Relaxed structures from a DFT study of Al-Mo divacancy in Al5Mo (R-3c)

They can include metastable forms and reference structures, such as a clean host or a free molecule. Learned potentials proposed many of the starting structures, and made any amorphous part.

A periodic cell (Al159Mo31), relaxed in r2SCAN:
190
Lattice="9.8071 5.6621 8.7374 -9.8071 5.6621 8.7374 0 -11.3243 8.7374" pbc="T T T"
Al -1.587 -0.067 2.177
Al 0.76 1.406 2.178
Al 0.003 -2.827 4.308
Al -2.394 1.414 4.297
Al 2.448 1.415 4.308
Mo -0.002 -5.664 4.375
Mo -2.444 -1.418 4.367
Al 0.012 -0.007 4.429
Mo 0.075 2.773 4.364
Al -3.234 0.074 6.531
Al -5.719 1.508 6.514
Al -3.278 2.803 6.458
Al -0.843 -7.037 6.564
Al 1.601 -5.705 6.562
Al -0.769 -4.241 6.557
Al -3.294 -2.764 6.554
Al 1.607 -2.783 6.557
Al 4.062 -1.458 6.557
Al -0.849 -1.44 6.556
Al 1.68 0.01 6.555
Al -0.837 1.481 6.558
Al 4.062 1.463 6.551
Al 1.611 2.81 6.562
Al -2.462 4.235 8.632
Al -0.023 -8.498 8.691
Mo -2.453 -7.071 8.745
Mo 2.442 -7.076 8.745
Al -2.448 -4.241 8.677
Al 2.44 -4.248 8.682
Mo -4.905 -2.821 8.732
Mo 0 -2.828 8.738
Mo 4.905 -2.829 8.741
Al -4.907 0.015 8.671
Al -0.001 0.009 8.675
Al 4.906 0.003 8.677
Mo -7.353 1.406 8.745
Mo 2.455 1.422 8.739
Al -4.878 2.835 8.726
Al -7.323 4.248 8.668
Al 7.372 4.247 8.663
Al 2.458 4.27 8.672
Mo -9.797 5.653 8.731
Mo -0.011 5.654 8.724
Mo 4.911 5.659 8.732
Al -0.026 -5.661 8.829
Al -2.461 -1.393 8.796
Al 2.452 -1.411 8.803
Mo -2.44 1.411 8.753
Al 4.908 2.835 8.796
Al -0.014 2.859 8.789
Al 3.281 -8.453 10.93
Al 0.82 -7.133 10.934
Al 3.204 -5.667 10.927
Al -4.044 -4.163 10.909
Al 0.819 -4.211 10.937
Al 5.744 -4.202 10.926
Al -6.504 -2.889 10.924
Al -1.608 -2.855 10.913
Al 3.287 -2.88 10.924
Al -4.131 -1.399 10.918
Al 0.767 -1.411 10.922
Al 5.665 -1.417 10.925
Al -6.506 0.042 10.925
Al -1.612 0.046 10.926
Al 8.202 0.043 10.926
Al 3.292 0.052 10.926
Al -8.956 1.372 10.927
Al -4.068 1.385 10.914
Al 0.838 1.384 10.916
Al 5.752 1.375 10.921
Al -6.564 2.835 10.908
Al -1.682 2.835 10.918
Al 8.14 2.825 10.918
Al 3.225 2.853 10.918
Al -8.941 4.279 10.911
Al -4.063 4.279 10.909
Al 0.854 4.304 10.915
Al 5.763 4.296 10.91
Al -6.51 5.622 10.924
Al -1.621 5.61 10.904
Al 3.33 5.676 10.939
Al -4.136 7.076 10.921
Al -1.668 -8.422 11.002
Al -1.739 -5.697 10.991
Al -0.079 -5.71 13.036
Al 4.899 -5.664 13.048
Al -4.853 -5.626 13.023
Al -7.354 -1.417 13.047
Al -2.458 -1.416 13.043
Al 2.45 -1.418 13.048
Al 7.354 -1.418 13.048
Al -4.902 2.834 13.042
Al 0.004 2.836 13.038
Al 4.907 2.832 13.043
Al -2.444 7.073 13.04
Al 2.428 7.068 13.038
Mo 2.44 -4.253 13.104
Mo -7.35 -4.241 13.107
Mo -2.461 -4.153 13.095
Mo 7.359 -4.248 13.109
Mo -4.908 0.006 13.114
Mo 0.005 0.007 13.105
Mo 4.907 0.004 13.107
Mo -7.351 4.241 13.112
Mo -2.445 4.25 13.108
Mo 2.454 4.247 13.106
Mo -4.896 8.492 13.107
Mo 0.002 8.492 13.103
Al 2.442 -7.08 13.172
Al -4.902 -2.819 13.167
Al -0.008 -2.838 13.17
Al 4.899 -2.834 13.175
Al -7.353 1.417 13.17
Al -2.451 1.416 13.166
Al 2.456 1.42 13.168
Al 7.356 1.42 13.174
Al 4.912 5.633 13.174
Al -4.901 5.661 13.166
Al 0.003 5.663 13.163
Al -5.597 -7.103 15.242
Al -0.852 -7.083 15.185
Al -3.294 -5.729 15.17
Al 4.136 -7.075 15.289
Al -8.194 -5.593 15.3
Al 1.577 -5.626 15.28
Al 6.515 -5.616 15.294
Al -5.729 -4.301 15.294
Al -0.877 -4.324 15.268
Al 4.05 -4.288 15.298
Al 8.955 -4.286 15.305
Al -8.129 -2.83 15.3
Al -3.238 -2.85 15.297
Al 1.673 -2.838 15.287
Al 6.573 -2.837 15.309
Al -5.751 -1.374 15.297
Al -0.85 -1.384 15.282
Al 4.065 -1.381 15.302
Al -3.297 -0.047 15.291
Al 1.61 -0.048 15.288
Al 6.513 -0.038 15.298
Al -5.673 1.418 15.297
Al -0.765 1.413 15.29
Al 4.141 1.407 15.297
Al -3.294 2.874 15.29
Al 1.614 2.864 15.294
Al -0.837 4.204 15.291
Al 4.05 4.192 15.3
Al -3.213 5.666 15.289
Al 1.696 5.658 15.3
Al -0.819 7.124 15.29
Al -3.288 8.45 15.29
Al 1.683 8.452 15.27
Al -0.741 9.904 15.287
Al -4.913 -2.833 17.416
Al -0.02 -2.846 17.389
Al -2.452 1.414 17.415
Al 2.462 1.401 17.416
Al 0.006 5.661 17.418
Mo -4.91 -5.653 17.482
Al -2.476 -4.287 17.511
Al -7.354 -4.245 17.548
Al 2.444 -4.241 17.535
Al 4.897 -2.835 17.467
Mo -2.456 -1.418 17.474
Mo 2.441 -1.419 17.468
Al -4.91 0 17.543
Al -0.002 -0.006 17.531
Al 4.914 -0.006 17.545
Mo 0.002 2.83 17.477
Al -2.449 4.247 17.54
Al 2.457 4.242 17.55
Mo -2.444 7.077 17.474
Al 0.03 8.493 17.532
Al 7.351 -4.238 17.567
Al 0.742 -4.247 19.639
Al -1.624 -2.804 19.648
Al 0.835 -1.472 19.643
Al 5.643 -4.204 19.71
Al 3.323 -2.775 19.692
Al -4.066 -1.462 19.661
Al 5.726 -1.481 19.689
Al -1.686 -0.006 19.66
Al 3.251 -0.049 19.681
Al 0.857 1.446 19.658
Al -1.603 2.783 19.663
Al 0.771 4.242 19.666
Al 0.005 0.002 21.782
Al -2.446 -1.418 21.909
Al 2.439 -1.383 21.913
Al 0.002 2.826 21.913

A periodic cell (Al159Mo31), relaxed in r2SCAN:
190
Lattice="9.8071 5.6621 8.7374 -9.8071 5.6621 8.7374 0 -11.3243 8.7374" pbc="T T T"
Mo -0.004 0.002 0.002
Al 0.77 1.411 2.186
Al -0.001 -2.831 4.304
Al -2.452 1.415 4.294
Al 2.452 1.417 4.31
Mo -0.002 -5.661 4.373
Mo -2.447 -1.419 4.365
Mo 2.445 -1.417 4.37
Al -0.002 0 4.431
Mo -0.005 2.83 4.366
Al -3.202 -0.018 6.545
Al 4.055 1.46 6.549
Al -3.313 2.772 6.53
Al -0.846 -7.031 6.553
Al -0.765 -4.243 6.556
Al -3.285 -2.778 6.57
Al 1.613 -2.786 6.551
Al -0.829 -1.443 6.559
Al 1.683 0 6.551
Al -0.835 1.462 6.55
Al 1.581 2.796 6.594
Al 6.499 2.796 6.556
Al -5.678 4.23 6.553
Al -0.779 4.236 6.558
Al 4.115 4.239 6.566
Al 0.003 -8.494 8.674
Al -2.452 -4.235 8.683
Al 2.452 -4.246 8.676
Mo -4.903 -2.832 8.738
Mo 0.001 -2.825 8.737
Mo 4.902 -2.834 8.744
Al -4.909 -0.016 8.666
Al 0.006 0.047 8.679
Al 4.905 -0.004 8.662
Mo -2.486 1.371 8.656
Mo 2.475 1.401 8.725
Mo 7.356 1.423 8.743
Al -7.349 4.243 8.682
Al -2.448 4.162 8.699
Al 2.431 4.23 8.732
Al 7.333 4.248 8.677
Mo -4.904 5.648 8.74
Mo -0.011 5.645 8.73
Al 0.001 -5.659 8.801
Al -2.432 -1.386 8.83
Al 2.445 -1.414 8.797
Al -4.901 2.801 8.796
Al 4.893 2.826 8.796
Al -0.105 2.823 8.902
Al -1.61 -8.443 10.916
Al -4.064 -7.1 10.915
Al 0.845 -7.121 10.923
Al 3.217 -5.666 10.924
Al -1.686 -5.647 10.921
Al -4.064 -4.191 10.925
Al 0.834 -4.188 10.925
Al -6.514 -2.857 10.912
Al 3.29 -2.873 10.921
Al -1.615 -2.847 10.925
Al -4.121 -1.394 10.918
Al 0.747 -1.379 10.917
Al 5.684 -1.428 10.922
Al -6.492 0.049 10.906
Al 3.306 0.035 10.908
Al -1.57 0.265 10.911
Al 5.758 1.34 10.908
Al -8.958 1.373 10.925
Al -3.992 1.414 10.9
Al 0.919 1.435 10.948
Al -6.567 2.828 10.923
Al 8.105 2.834 10.925
Al -3.978 4.217 10.931
Al -8.958 4.29 10.923
Al 5.69 4.296 10.938
Al -1.589 5.432 10.93
Al -6.485 5.597 10.931
Al 8.186 5.616 10.918
Al -4.12 7.05 10.925
Al 0.771 7.004 10.946
Al 3.216 2.846 10.95
Al 0.912 4.292 10.959
Al 3.287 5.576 10.956
Al -0.214 2.827 12.905
Al -4.904 -5.661 13.045
Al -0.001 -5.662 13.046
Al 4.899 -5.669 13.047
Al -7.349 -1.408 13.037
Al -2.439 -1.369 13.012
Al 2.441 -1.415 13.041
Al 7.357 -1.412 13.046
Al -4.899 2.845 13.042
Al 4.941 2.801 13.036
Al -2.451 7.065 13.035
Al 2.446 7.122 13.034
Mo 4.901 -8.49 13.104
Mo -7.355 -4.248 13.11
Mo -2.452 -4.249 13.109
Mo 2.448 -4.244 13.102
Mo 7.355 -4.247 13.106
Mo -4.904 0.007 13.107
Mo -0.008 0.011 13.104
Mo 4.907 -0.008 13.102
Al -2.488 1.477 13.147
Al -2.454 -7.075 13.168
Al 2.447 -7.089 13.179
Al -4.894 -2.822 13.165
Al -0.005 -2.822 13.166
Al 4.899 -2.83 13.171
Al -7.348 1.417 13.163
Al 2.439 1.386 13.171
Al 7.36 1.412 13.169
Mo -2.504 4.297 13.192
Al -4.903 5.662 13.173
Al -0.047 5.675 13.181
Al 4.932 5.679 13.166
Al 1.582 2.924 15.207
Al 4.011 4.182 15.248
Al 1.71 5.646 15.249
Al -8.199 -5.619 15.294
Al -3.281 -5.639 15.307
Al 1.612 -5.634 15.299
Al 6.504 -5.62 15.284
Al -5.735 -4.298 15.29
Al -0.843 -4.295 15.288
Al 4.053 -4.292 15.288
Al 8.962 -4.287 15.287
Al -8.115 -2.831 15.29
Al -3.209 -2.836 15.288
Al 1.681 -2.845 15.296
Al 6.585 -2.826 15.286
Al -5.738 -1.372 15.291
Al -0.845 -1.383 15.291
Al 4.047 -1.352 15.284
Al 1.584 -0.06 15.297
Al -8.195 -0.044 15.289
Al -3.28 -0.035 15.278
Al 6.5 -0.028 15.294
Al -5.669 1.42 15.291
Al -0.771 1.423 15.285
Al 4.102 1.468 15.267
Al -3.289 2.883 15.316
Al -5.737 4.209 15.287
Al -0.793 4.205 15.272
Al -3.214 5.677 15.307
Al -0.856 7.145 15.302
Al 4.03 7.076 15.27
Al 1.596 8.456 15.303
Al 0.003 -2.856 17.418
Al -4.89 -2.844 17.412
Al 4.895 -2.82 17.395
Al -2.448 1.41 17.417
Al 2.435 1.439 17.399
Al 0.014 5.669 17.407
Mo 4.901 -5.653 17.468
Al -7.348 -4.256 17.543
Al 2.451 -4.263 17.542
Al 7.353 -4.244 17.528
Mo -7.353 -1.417 17.475
Mo -2.449 -1.418 17.473
Mo 2.446 -1.414 17.472
Mo 7.351 -1.411 17.473
Al -4.9 -0.004 17.538
Al -0.002 -0.006 17.546
Al 4.888 0.023 17.531
Mo -0.003 2.825 17.476
Al 2.45 4.246 17.469
Al -2.432 4.252 17.545
Mo 2.439 7.086 17.479
Al -2.441 -4.295 17.56
Al -0.008 8.499 17.552
Al 5.664 -4.23 19.639
Al 3.302 -2.767 19.644
Al 3.214 0.018 19.649
Al 0.787 4.252 19.648
Al -6.505 -2.794 19.658
Al -1.606 -2.829 19.658
Al -4.056 -1.472 19.659
Al 0.84 -1.483 19.657
Al -1.683 -0.016 19.664
Al -4.059 1.452 19.663
Al 0.845 1.458 19.658
Al -1.603 2.784 19.663
Al -1.591 5.703 19.656
Mo -0.005 -2.821 21.848
Mo 4.9 -2.823 21.832
Al 0.001 -0.002 21.779
Al -2.453 -1.426 21.903
Al 2.451 -1.408 21.902
Al 0.006 2.835 21.902
Al -0.782 -1.405 24.031

A periodic cell (Al159Mo31), relaxed in r2SCAN:
190
Lattice="9.8071 5.6621 8.7374 -9.8071 5.6621 8.7374 0 -11.3243 8.7374" pbc="T T T"
Al 0.766 1.411 2.182
Al 0.004 -2.835 4.306
Al -2.456 1.419 4.299
Al 2.443 1.417 4.307
Mo 0.001 -5.663 4.373
Mo -2.448 -1.42 4.364
Mo 2.442 -1.421 4.367
Al 0.002 -0.004 4.432
Mo -0.001 2.83 4.371
Al -3.226 -0.003 6.539
Al -0.845 1.454 6.545
Al -0.843 -7.033 6.555
Al 1.611 -5.707 6.555
Al -0.762 -4.242 6.553
Al -3.283 -2.783 6.559
Al 1.623 -2.787 6.552
Al -0.838 -1.447 6.555
Al 1.695 -0.007 6.552
Al -5.724 1.465 6.56
Al 4.046 1.487 6.558
Al -3.296 2.809 6.552
Al 1.567 2.789 6.591
Al 6.503 2.786 6.558
Al -0.795 4.234 6.582
Al 4.116 4.25 6.56
Al 0.001 -8.497 8.675
Mo -2.453 -7.076 8.737
Mo 2.452 -7.081 8.74
Al -2.45 -4.235 8.678
Al 2.45 -4.246 8.683
Mo -4.902 -2.829 8.739
Mo 0.005 -2.823 8.736
Mo 4.899 -2.841 8.748
Al -4.893 0.026 8.68
Al 0.001 0.03 8.672
Al 4.918 -0.001 8.671
Mo -2.48 1.379 8.658
Mo 2.476 1.404 8.729
Mo 7.35 1.416 8.74
Al -7.364 4.236 8.661
Al 2.415 4.232 8.68
Al 7.354 4.243 8.677
Mo 4.897 5.66 8.739
Mo 9.802 5.656 8.734
Al 0.001 -5.66 8.803
Al -2.437 -1.387 8.813
Al 2.464 -1.412 8.798
Al -4.896 2.843 8.804
Al 4.901 2.83 8.807
Al -2.447 4.176 8.81
Al -0.115 2.811 8.901
Al -1.61 -8.444 10.922
Al -4.061 -7.117 10.919
Al 0.845 -7.123 10.926
Al -1.687 -5.651 10.921
Al 3.213 -5.667 10.93
Al -4.059 -4.187 10.923
Al 0.837 -4.189 10.928
Al 5.743 -4.207 10.928
Al -6.504 -2.863 10.926
Al 3.29 -2.872 10.926
Al -1.613 -2.847 10.918
Al -4.117 -1.373 10.916
Al 0.75 -1.383 10.915
Al 5.681 -1.416 10.916
Al 3.303 0.043 10.915
Al -6.473 0.08 10.917
Al -1.589 0.241 10.908
Al 0.872 1.398 10.92
Al 5.748 1.37 10.923
Al -3.946 1.486 10.926
Al -6.599 2.834 10.905
Al 3.233 2.834 10.926
Al 8.124 2.826 10.921
Al -8.972 4.279 10.916
Al 0.819 4.272 10.937
Al 5.743 4.292 10.925
Al -6.496 5.592 10.912
Al 3.277 5.614 10.919
Al 8.197 5.615 10.92
Al -4.106 7.01 10.935
Al 0.753 7.067 10.909
Al -3.959 4.275 10.977
Al -1.601 5.47 10.972
Al -4.898 -5.658 13.046
Al -0.006 -5.664 13.05
Al 4.9 -5.669 13.044
Al -7.353 -1.408 13.038
Al -2.45 -1.4 13.022
Al 2.443 -1.406 13.038
Al 7.355 -1.416 13.042
Al -4.933 2.818 13.029
Al 0.03 2.822 13.004
Al 4.917 2.835 13.049
Al -2.449 7.107 13.031
Al 2.46 7.076 13.04
Mo 4.896 -8.484 13.108
Mo 7.353 -4.253 13.11
Mo -2.452 -4.241 13.105
Mo 2.447 -4.245 13.108
Mo -4.921 -0.009 13.112
Mo -0.011 0.027 13.105
Mo 4.9 0.003 13.109
Mo 2.5 4.258 13.117
Mo -0.004 8.484 13.099
Al -2.451 -7.072 13.175
Al 2.444 -7.091 13.177
Al -4.895 -2.823 13.168
Al -0.006 -2.818 13.168
Al 4.9 -2.829 13.166
Al -7.357 1.415 13.161
Al -2.48 1.371 13.194
Al 2.463 1.424 13.168
Al 7.359 1.413 13.166
Al 0.047 5.642 13.167
Al -4.942 5.685 13.173
Al 4.902 5.668 13.168
Al -0.884 4.184 15.247
Al -3.189 5.636 15.248
Al -5.677 -7.08 15.284
Al -3.274 -5.645 15.324
Al 1.599 -5.624 15.291
Al 6.506 -5.623 15.29
Al -5.741 -4.294 15.284
Al -0.845 -4.288 15.289
Al 4.054 -4.291 15.289
Al -3.215 -2.852 15.299
Al -8.125 -2.835 15.288
Al 1.68 -2.827 15.287
Al 6.587 -2.83 15.29
Al -5.749 -1.39 15.292
Al -0.855 -1.352 15.283
Al 4.052 -1.364 15.287
Al -3.32 -0.072 15.3
Al 1.596 -0.025 15.287
Al 6.512 -0.04 15.292
Al -5.674 1.405 15.301
Al 4.136 1.429 15.29
Al -0.793 1.47 15.272
Al -3.294 2.913 15.261
Al 1.608 2.892 15.284
Al -5.697 4.196 15.271
Al 4.081 4.215 15.298
Al 1.722 5.659 15.297
Al -0.87 7.066 15.265
Al 1.599 8.433 15.281
Al -0.772 9.889 15.286
Al -4.893 -2.851 17.413
Al -0.009 -2.828 17.397
Al 4.898 -2.828 17.409
Al -2.466 1.423 17.414
Al 2.451 1.426 17.412
Al -0.002 5.643 17.407
Mo -4.935 -5.66 17.458
Mo -0.003 -5.658 17.471
Al -7.356 -4.256 17.533
Al 2.442 -4.248 17.532
Al 7.352 -4.248 17.535
Mo -2.454 -1.41 17.469
Mo 2.445 -1.409 17.47
Al -0.012 0.017 17.532
Al 4.902 0.008 17.537
Mo 0.006 2.833 17.479
Al -2.452 4.245 17.477
Al 2.464 4.256 17.549
Mo 2.439 7.076 17.467
Al -0.01 8.471 17.529
Al -2.444 -4.287 17.553
Al -4.906 -0.01 17.553
Al -1.602 -2.794 19.638
Al -1.61 5.691 19.65
Al 5.663 -4.245 19.655
Al -6.501 -2.807 19.657
Al 3.287 -2.785 19.653
Al -4.056 -1.483 19.661
Al 0.835 -1.455 19.653
Al -1.69 0.006 19.652
Al 3.217 0.006 19.659
Al 0.842 1.463 19.66
Al -1.617 2.793 19.652
Al 0.774 4.249 19.66
Al 0.838 7.024 19.652
Mo 4.898 -2.826 21.833
Al -0.005 -0.005 21.778
Mo 2.449 1.416 21.842
Al -2.453 -1.42 21.899
Al 2.448 -1.417 21.903
Al -0.001 2.831 21.902
Al 1.607 0.039 24.023
Al -0.844 1.364 24.025

A periodic cell (Al159Mo31), relaxed in r2SCAN:
190
Lattice="9.8071 5.6621 8.7374 -9.8071 5.6621 8.7374 0 -11.3243 8.7374" pbc="T T T"
Mo 0.001 0.001 0.005
Al 0.84 -1.372 2.189
Al -1.614 -0.042 2.188
Al 0.003 -2.831 4.309
Al -2.453 1.427 4.311
Al 2.45 1.431 4.303
Mo 0.006 -5.66 4.376
Mo -2.453 -1.414 4.369
Al 0.003 0.004 4.433
Al -0.842 -1.455 6.549
Al -3.222 0.017 6.538
Al 1.705 0.008 6.547
Al -0.762 -4.245 6.553
Al 1.627 -2.78 6.552
Al -0.834 1.47 6.552
Al 4.053 1.496 6.572
Al -3.284 2.828 6.581
Al 1.6 2.813 6.561
Al 6.52 2.802 6.554
Al 0.001 -8.496 8.671
Al -2.456 -4.247 8.671
Al 2.461 -4.25 8.683
Mo -4.904 -2.828 8.739
Mo 0.009 -2.828 8.732
Mo 4.909 -2.828 8.741
Al -4.899 0.014 8.662
Al 0.011 0.008 8.657
Al 4.91 0.011 8.688
Mo -2.443 1.394 8.716
Mo 2.449 1.423 8.735
Al -7.356 4.248 8.659
Al 7.346 4.248 8.684
Al 2.421 4.289 8.686
Mo -4.912 5.653 8.729
Mo 4.92 5.651 8.731
Al 0.002 -5.665 8.798
Al -2.451 -1.413 8.786
Al 2.471 -1.41 8.797
Mo 7.348 1.421 8.754
Al -4.896 2.832 8.779
Al 4.886 2.845 8.818
Al 0.008 2.873 8.801
Al -2.405 4.337 8.765
Al 0.773 -9.907 10.916
Al -1.611 -8.446 10.922
Al 0.862 -7.124 10.919
Al -1.689 -5.663 10.918
Al 3.245 -5.671 10.925
Al -4.072 -4.207 10.921
Al 0.855 -4.203 10.918
Al -1.605 -2.878 10.909
Al 3.306 -2.876 10.925
Al -4.137 -1.403 10.914
Al 0.778 -1.411 10.915
Al 5.678 -1.42 10.926
Al -1.596 0.047 10.895
Al 8.194 0.03 10.928
Al -6.502 0.056 10.922
Al 3.3 0.054 10.917
Al -4.034 1.411 10.916
Al 0.839 1.374 10.89
Al 5.735 1.379 10.929
Al -6.603 2.838 10.893
Al 8.113 2.83 10.932
Al -1.686 2.87 10.876
Al 3.151 2.878 10.913
Al -4.034 4.293 10.882
Al 5.727 4.301 10.929
Al 0.694 4.505 10.922
Al -6.514 5.625 10.905
Al 3.269 5.646 10.92
Al -4.103 7.016 10.931
Al -0.5 7.058 10.933
Al 5.671 7.078 10.921
Al -2.398 7.215 12.926
Al -4.909 -5.666 13.041
Al 0.001 -5.665 13.03
Al 4.928 -5.687 13.023
Al -7.351 -1.418 13.042
Al -2.453 -1.421 13.027
Al 2.452 -1.412 13.042
Al 7.356 -1.427 13.045
Al -4.955 2.806 13.031
Al 0.058 2.828 13.006
Al 4.886 2.835 13.035
Al -2.413 4.302 13.012
Al 2.386 7.096 12.961
Mo -4.885 -8.484 13.112
Mo 0.008 -8.497 13.095
Mo 7.358 -4.251 13.111
Mo -2.453 -4.238 13.099
Mo 2.452 -4.242 13.108
Mo -4.902 0.01 13.103
Mo -0.001 0.018 13.092
Mo 4.897 0.003 13.113
Mo -7.334 4.249 13.1
Mo 2.434 4.251 13.112
Mo -4.897 8.487 13.113
Al -2.463 -7.069 13.174
Al 2.462 -7.078 13.165
Al -4.9 -2.831 13.169
Al 0.005 -2.823 13.162
Al 4.903 -2.849 13.176
Al -7.361 1.412 13.165
Al -2.445 1.366 13.156
Al 2.454 1.419 13.16
Al 7.351 1.411 13.171
Al -4.936 5.713 13.17
Al 0.073 5.723 13.208
Al 4.881 5.679 13.164
Mo 0.007 8.478 13.205
Al -5.673 -7.068 15.28
Al -0.789 -7.079 15.281
Al 4.123 -7.072 15.294
Al -3.267 -5.609 15.322
Al 1.612 -5.615 15.279
Al 6.508 -5.635 15.278
Al -5.741 -4.289 15.289
Al -0.849 -4.274 15.268
Al 4.034 -4.295 15.317
Al -8.118 -2.836 15.287
Al -3.213 -2.847 15.298
Al 1.662 -2.84 15.303
Al 6.58 -2.845 15.297
Al -5.734 -1.389 15.295
Al 4.048 -1.38 15.294
Al 8.961 -1.376 15.288
Al -0.843 -1.348 15.264
Al 6.505 -0.052 15.294
Al -8.195 -0.049 15.293
Al -3.316 -0.045 15.283
Al 1.599 -0.033 15.287
Al -5.676 1.406 15.305
Al 4.134 1.414 15.296
Al -0.778 1.453 15.284
Al -3.288 2.907 15.293
Al 1.626 2.873 15.305
Al 6.51 2.877 15.284
Al -5.7 4.218 15.282
Al -0.829 4.21 15.313
Al 4.072 4.207 15.284
Al -3.208 5.689 15.289
Al 1.72 5.665 15.313
Al -0.867 7.088 15.309
Al 4.061 7.135 15.272
Al 1.613 8.436 15.302
Al -0.776 9.903 15.312
Mo -0.005 -5.644 17.383
Al -4.857 -2.853 17.418
Al -0.066 -2.821 17.398
Al 4.875 -2.849 17.415
Mo -2.475 -1.351 17.392
Al -2.447 1.418 17.423
Al 2.441 1.4 17.424
Al 0.01 5.656 17.436
Al 7.354 -4.251 17.535
Al -7.347 -4.241 17.53
Mo -7.346 -1.418 17.473
Mo 2.43 -1.417 17.475
Mo 7.353 -1.418 17.475
Al 4.885 -0.006 17.547
Mo 0.013 2.837 17.488
Al -2.45 4.248 17.511
Mo 2.453 7.074 17.473
Al 2.32 -4.23 17.639
Al -4.888 -0.022 17.562
Al -0.013 -0.021 17.556
Al 2.461 4.244 17.556
Al -0.005 8.486 17.555
Al -2.401 -4.206 17.66
Al -1.673 -0.1 19.644
Al -6.466 -2.79 19.652
Al 3.289 -2.805 19.654
Al 0.729 -1.678 19.662
Al -3.912 -1.571 19.652
Al 5.733 -1.468 19.657
Al 3.163 -0.041 19.672
Al -4.046 1.434 19.659
Al 0.825 1.422 19.664
Al -1.611 2.76 19.659
Al 3.287 2.768 19.661
Al 0.765 4.232 19.672
Al 0.837 7.024 19.66
Al 0.013 -0.044 21.756
Mo 2.45 1.412 21.845
Al -2.402 -1.424 21.885
Al 2.435 -1.445 21.899
Al -0.002 2.814 21.903
Al 1.609 0.029 24.019
Al -0.835 1.36 24.02
